Relaxed surfaces of TlBF6 (P21)

Miller indices refer to the conventional cell with roughly a = 5.0 Å, b = 5.8 Å, c = 7.9 Å, beta = 91.0°. A slab's termination, or an adsorbate's site, needn't be the most stable one. Unless it was free, the lattice is the bulk crystal's, which may come from another functional.

A (001) slab (4 B, 24 F and 4 Tl atoms), relaxed in r2SCAN+rVV10:
32
Lattice="5.1267 0 0 0 5.9078 0 0 0 28.9385" pbc="T T F"
F 3.472 4.372 7.266
B 3.437 4.125 8.572
F 2.213 3.429 8.917
F 4.532 3.272 8.962
F 3.487 5.301 9.353
F 0.06 0.999 10.704
Tl 0.887 2.956 10.704
F 2.676 1.79 11.002
F 1.664 4.805 11.431
F 4.288 3.913 11.556
Tl 3.526 5.873 11.694
F 0.663 2.418 13.102
F 0.029 0.223 13.342
F 2.268 0.832 13.475
B 0.94 1.231 13.782
F 3.133 4.312 13.798
F 0.824 1.358 15.14
B 3.018 4.185 15.156
F 1.69 3.786 15.464
F 3.928 3.177 15.596
F 3.295 5.372 15.836
Tl 0.431 2.919 17.244
F 4.797 0.959 17.382
F 2.294 1.851 17.507
F 1.282 4.744 17.936
Tl 3.071 0.002 18.235
F 3.897 3.953 18.234
F 0.47 2.347 19.585
F 4.552 0.318 19.977
F 1.745 0.475 20.021
B 0.52 1.171 20.366
F 0.486 1.418 21.672
